Relaxed structures from a DFT study of SiCl(CH3)2 adsorbed on Ni(111)

They can include metastable forms and reference structures, such as a clean host or a free molecule. Learned potentials proposed many of the starting structures, and made any amorphous part.

A slab (C2ClH6Ni64Si, net moment 39 μB), relaxed in rev-vdW-DF2 with the first 32 atoms held:
74
Lattice="9.8909 0 0 -4.9455 8.5658 0 0 0 22.5" pbc="T T F"
Ni 0 0 6
Ni 2.473 0 6
Ni 4.946 0 6
Ni 7.418 0 6
Ni -1.236 2.141 6
Ni 1.236 2.141 6
Ni 3.709 2.141 6
Ni 6.182 2.141 6
Ni -2.473 4.283 6
Ni 0 4.283 6
Ni 2.473 4.283 6
Ni 4.946 4.283 6
Ni -3.709 6.424 6
Ni -1.236 6.424 6
Ni 1.236 6.424 6
Ni 3.709 6.424 6
Ni 0 1.428 8.019
Ni 2.473 1.428 8.019
Ni 4.946 1.428 8.019
Ni 7.418 1.428 8.019
Ni -1.236 3.569 8.019
Ni 1.236 3.569 8.019
Ni 3.709 3.569 8.019
Ni 6.182 3.569 8.019
Ni -2.473 5.71 8.019
Ni 0 5.71 8.019
Ni 2.473 5.71 8.019
Ni 4.946 5.71 8.019
Ni -3.709 7.852 8.019
Ni -1.236 7.852 8.019
Ni 1.236 7.852 8.019
Ni 3.709 7.852 8.019
Ni 1.239 0.711 10.028
Ni 3.714 0.708 10.027
Ni 6.189 0.709 10.029
Ni 8.661 0.714 10.028
Ni 0.006 2.862 10.049
Ni 2.478 2.853 10.027
Ni 4.953 2.854 10.027
Ni 7.425 2.861 10.032
Ni 1.233 4.988 10.049
Ni 3.713 4.996 10.027
Ni 6.191 4.995 10.024
Ni -2.467 7.131 10.024
Ni -0.002 7.129 10.032
Ni 2.476 7.133 10.028
Ni 4.954 7.133 10.03
Ni -1.216 4.985 10.061
Ni 4.952 0 12.019
Ni 1.257 2.117 12.017
Ni 3.724 2.133 12.027
Ni 6.186 2.136 12.019
Ni 8.65 2.117 12.013
Ni 2.504 4.278 12.017
Ni 4.953 4.277 12.018
Ni 1.255 6.441 12.013
Ni 3.719 6.423 12.028
Ni 6.18 6.426 12.032
Ni -4.939 8.558 12.028
Ni -2.464 8.562 12.018
Ni 2.479 8.562 12.03
Ni -2.475 4.289 12.059
Ni -1.243 6.423 12.059
Ni 0.024 4.269 12.171
Si -1.565 5.207 14.069
Cl 0.334 4.085 14.481
H 6.996 3.149 14.736
H -0.403 7.356 14.753
C 7.113 4.178 15.101
H 6.125 4.663 15.092
C -1.253 6.759 15.111
H -2.152 7.395 15.096
H 7.49 4.151 16.137
H -1.057 6.439 16.148

A slab (C2ClH6Ni64Si, net moment 39.1 μB), relaxed in rev-vdW-DF2 with the first 32 atoms held:
74
Lattice="9.8909 0 0 -4.9455 8.5658 0 0 0 22.5" pbc="T T F"
Ni 0 0 6
Ni 2.473 0 6
Ni 4.946 0 6
Ni 7.418 0 6
Ni -1.236 2.141 6
Ni 1.236 2.141 6
Ni 3.709 2.141 6
Ni 6.182 2.141 6
Ni -2.473 4.283 6
Ni 0 4.283 6
Ni 2.473 4.283 6
Ni 4.946 4.283 6
Ni -3.709 6.424 6
Ni -1.236 6.424 6
Ni 1.236 6.424 6
Ni 3.709 6.424 6
Ni 0 1.428 8.019
Ni 2.473 1.428 8.019
Ni 4.946 1.428 8.019
Ni 7.418 1.428 8.019
Ni -1.236 3.569 8.019
Ni 1.236 3.569 8.019
Ni 3.709 3.569 8.019
Ni 6.182 3.569 8.019
Ni -2.473 5.71 8.019
Ni 0 5.71 8.019
Ni 2.473 5.71 8.019
Ni 4.946 5.71 8.019
Ni -3.709 7.852 8.019
Ni -1.236 7.852 8.019
Ni 1.236 7.852 8.019
Ni 3.709 7.852 8.019
Ni 1.241 0.708 10.028
Ni 3.714 0.714 10.03
Ni 6.185 0.713 10.032
Ni 8.659 0.71 10.028
Ni 0.005 2.853 10.03
Ni 2.481 2.856 10.025
Ni 4.95 2.858 10.026
Ni 7.421 2.852 10.029
Ni -1.234 4.994 10.032
Ni 1.245 4.994 10.03
Ni 6.182 4.992 10.024
Ni -2.473 7.133 10.029
Ni 0.007 7.137 10.029
Ni 3.717 5.008 10.052
Ni 2.487 7.129 10.052
Ni 4.939 7.128 10.053
Ni 0.014 0.016 12.02
Ni 7.414 0.016 12.018
Ni -1.231 2.144 12.028
Ni 1.242 2.139 12.024
Ni 3.718 2.134 12.021
Ni 6.184 2.14 12.033
Ni -2.463 4.276 12.024
Ni 0.003 4.277 12.028
Ni 2.467 4.267 12.018
Ni -3.684 6.417 12.016
Ni -1.231 6.424 12.027
Ni 1.218 6.421 12.022
Ni -2.466 8.564 12.028
Ni 0.001 8.564 12.031
Ni 4.959 4.27 12.067
Ni 3.705 6.431 12.16
Si 4.781 4.614 14.232
Cl 3.676 6.53 14.5
H 2.673 3.389 14.83
H -2.994 5.825 14.825
H 4.126 2.427 15.189
C 3.696 3.441 15.229
H 7.002 4.085 15.189
C 6.34 4.966 15.227
H 3.657 3.771 16.28
H 6.074 5.167 16.277

A slab (C2ClH6Ni64Si, net moment 39 μB), relaxed in rev-vdW-DF2 with the first 32 atoms held:
74
Lattice="9.8909 0 0 -4.9455 8.5658 0 0 0 22.5" pbc="T T F"
Ni 0 0 6
Ni 2.473 0 6
Ni 4.946 0 6
Ni 7.418 0 6
Ni -1.236 2.141 6
Ni 1.236 2.141 6
Ni 3.709 2.141 6
Ni 6.182 2.141 6
Ni -2.473 4.283 6
Ni 0 4.283 6
Ni 2.473 4.283 6
Ni 4.946 4.283 6
Ni -3.709 6.424 6
Ni -1.236 6.424 6
Ni 1.236 6.424 6
Ni 3.709 6.424 6
Ni 0 1.428 8.019
Ni 2.473 1.428 8.019
Ni 4.946 1.428 8.019
Ni 7.418 1.428 8.019
Ni -1.236 3.569 8.019
Ni 1.236 3.569 8.019
Ni 3.709 3.569 8.019
Ni 6.182 3.569 8.019
Ni -2.473 5.71 8.019
Ni 0 5.71 8.019
Ni 2.473 5.71 8.019
Ni 4.946 5.71 8.019
Ni -3.709 7.852 8.019
Ni -1.236 7.852 8.019
Ni 1.236 7.852 8.019
Ni 3.709 7.852 8.019
Ni 6.184 0.713 10.03
Ni 8.664 0.709 10.028
Ni 0.005 2.849 10.028
Ni 2.478 2.852 10.028
Ni 4.951 2.854 10.031
Ni 7.423 2.856 10.03
Ni -1.235 4.997 10.024
Ni 1.241 4.995 10.029
Ni 3.717 4.995 10.029
Ni 6.188 4.998 10.024
Ni 0 7.135 10.032
Ni 2.48 7.136 10.031
Ni 4.957 7.133 10.028
Ni 1.251 0.705 10.051
Ni 3.704 0.705 10.054
Ni -2.468 7.151 10.051
Ni -1.234 2.141 12.027
Ni 6.189 2.139 12.031
Ni 1.232 2.159 12.019
Ni 3.723 2.158 12.017
Ni 0.007 4.28 12.02
Ni 2.479 4.287 12.028
Ni 4.953 4.283 12.03
Ni 7.417 4.274 12.025
Ni -1.221 6.409 12.025
Ni 1.244 6.419 12.028
Ni 3.711 6.42 12.022
Ni 0.027 8.563 12.023
Ni 2.477 8.565 12.029
Ni 4.928 8.56 12.014
Ni -3.699 6.408 12.064
Ni 2.482 0.01 12.161
Si -3.279 6.662 14.213
Cl 2.466 0.155 14.5
H -0.976 5.778 14.722
H 4.34 7.474 14.896
H -2.247 4.589 15.098
C -1.985 5.659 15.145
H 4.561 5.742 15.247
C 5.054 6.727 15.271
H -1.968 5.976 16.201
H 5.318 6.97 16.314

A slab (C2ClH6Ni64Si, net moment 39.1 μB), relaxed in rev-vdW-DF2 with the first 32 atoms held:
74
Lattice="9.8909 0 0 -4.9455 8.5658 0 0 0 22.5" pbc="T T F"
Ni 0 0 6
Ni 2.473 0 6
Ni 4.946 0 6
Ni 7.418 0 6
Ni -1.236 2.141 6
Ni 1.236 2.141 6
Ni 3.709 2.141 6
Ni 6.182 2.141 6
Ni -2.473 4.283 6
Ni 0 4.283 6
Ni 2.473 4.283 6
Ni 4.946 4.283 6
Ni -3.709 6.424 6
Ni -1.236 6.424 6
Ni 1.236 6.424 6
Ni 3.709 6.424 6
Ni 0 1.428 8.019
Ni 2.473 1.428 8.019
Ni 4.946 1.428 8.019
Ni 7.418 1.428 8.019
Ni -1.236 3.569 8.019
Ni 1.236 3.569 8.019
Ni 3.709 3.569 8.019
Ni 6.182 3.569 8.019
Ni -2.473 5.71 8.019
Ni 0 5.71 8.019
Ni 2.473 5.71 8.019
Ni 4.946 5.71 8.019
Ni -3.709 7.852 8.019
Ni -1.236 7.852 8.019
Ni 1.236 7.852 8.019
Ni 3.709 7.852 8.019
Ni 1.239 0.711 10.032
Ni 3.717 0.712 10.029
Ni 8.658 0.711 10.022
Ni -0.001 2.851 10.029
Ni 2.479 2.854 10.029
Ni -1.232 4.991 10.029
Ni 1.241 4.997 10.03
Ni 3.712 4.996 10.032
Ni 6.186 4.992 10.028
Ni -2.468 7.135 10.03
Ni 0.008 7.139 10.025
Ni 2.477 7.143 10.028
Ni 4.948 7.135 10.029
Ni 6.19 0.724 10.052
Ni 4.959 2.846 10.051
Ni 7.411 2.845 10.055
Ni -1.213 2.134 12.021
Ni 1.243 2.141 12.025
Ni 3.69 2.138 12.021
Ni -2.46 4.299 12.021
Ni 0.005 4.281 12.027
Ni 2.473 4.282 12.031
Ni 4.941 4.299 12.018
Ni -3.704 6.426 12.028
Ni -1.231 6.422 12.027
Ni 1.243 6.419 12.02
Ni 3.711 6.422 12.033
Ni -0.006 8.548 12.016
Ni -4.936 8.558 12.028
Ni -2.471 8.559 12.028
Ni 2.496 8.558 12.064
Ni 6.173 2.148 12.159
Si 7.442 0.452 14.218
Cl 6.098 2.209 14.496
H -0.504 1.959 14.75
H 0.617 7.498 14.886
H -0.146 0.251 15.107
C 8.967 1.029 15.162
H 2.211 6.79 15.248
C 1.622 7.721 15.27
H 8.701 1.195 16.22
H 1.545 8.073 16.312

A slab (C2ClH6Ni64Si, net moment 39 μB), relaxed in rev-vdW-DF2 with the first 32 atoms held:
74
Lattice="9.8909 0 0 -4.9455 8.5658 0 0 0 22.5" pbc="T T F"
Ni 0 0 6
Ni 2.473 0 6
Ni 4.946 0 6
Ni 7.418 0 6
Ni -1.236 2.141 6
Ni 1.236 2.141 6
Ni 3.709 2.141 6
Ni 6.182 2.141 6
Ni -2.473 4.283 6
Ni 0 4.283 6
Ni 2.473 4.283 6
Ni 4.946 4.283 6
Ni -3.709 6.424 6
Ni -1.236 6.424 6
Ni 1.236 6.424 6
Ni 3.709 6.424 6
Ni 0 1.428 8.019
Ni 2.473 1.428 8.019
Ni 4.946 1.428 8.019
Ni 7.418 1.428 8.019
Ni -1.236 3.569 8.019
Ni 1.236 3.569 8.019
Ni 3.709 3.569 8.019
Ni 6.182 3.569 8.019
Ni -2.473 5.71 8.019
Ni 0 5.71 8.019
Ni 2.473 5.71 8.019
Ni 4.946 5.71 8.019
Ni -3.709 7.852 8.019
Ni -1.236 7.852 8.019
Ni 1.236 7.852 8.019
Ni 3.709 7.852 8.019
Ni 1.241 0.711 10.03
Ni 3.715 0.712 10.028
Ni 8.657 0.713 10.029
Ni 0 2.854 10.025
Ni 2.481 2.853 10.028
Ni -1.238 4.989 10.029
Ni 1.239 4.993 10.028
Ni 3.717 4.99 10.028
Ni 6.185 4.994 10.021
Ni -2.467 7.133 10.03
Ni 0.003 7.133 10.031
Ni 2.474 7.137 10.028
Ni 4.952 7.134 10.032
Ni 6.187 0.723 10.051
Ni 4.963 2.847 10.057
Ni 7.411 2.848 10.053
Ni -1.21 2.137 12.016
Ni 1.241 2.139 12.027
Ni 3.692 2.136 12.021
Ni 0.006 4.282 12.018
Ni 2.477 4.28 12.025
Ni 4.946 4.299 12.027
Ni -3.701 6.429 12.03
Ni -1.23 6.42 12.03
Ni 1.241 6.417 12.029
Ni 3.709 6.423 12.022
Ni -0.008 8.547 12.017
Ni 2.49 8.544 12.02
Ni -4.936 8.561 12.029
Ni -2.472 8.561 12.028
Ni -2.479 4.299 12.061
Ni 6.186 2.121 12.162
Si 6.867 4.076 14.193
Cl 6.195 1.974 14.499
H 4.507 4.831 14.677
H -0.712 3.424 14.914
C 5.505 5.003 15.109
H 5.707 6.085 15.071
H -1.056 5.139 15.25
C -1.48 4.122 15.274
H 5.495 4.677 16.163
H -1.744 3.869 16.314
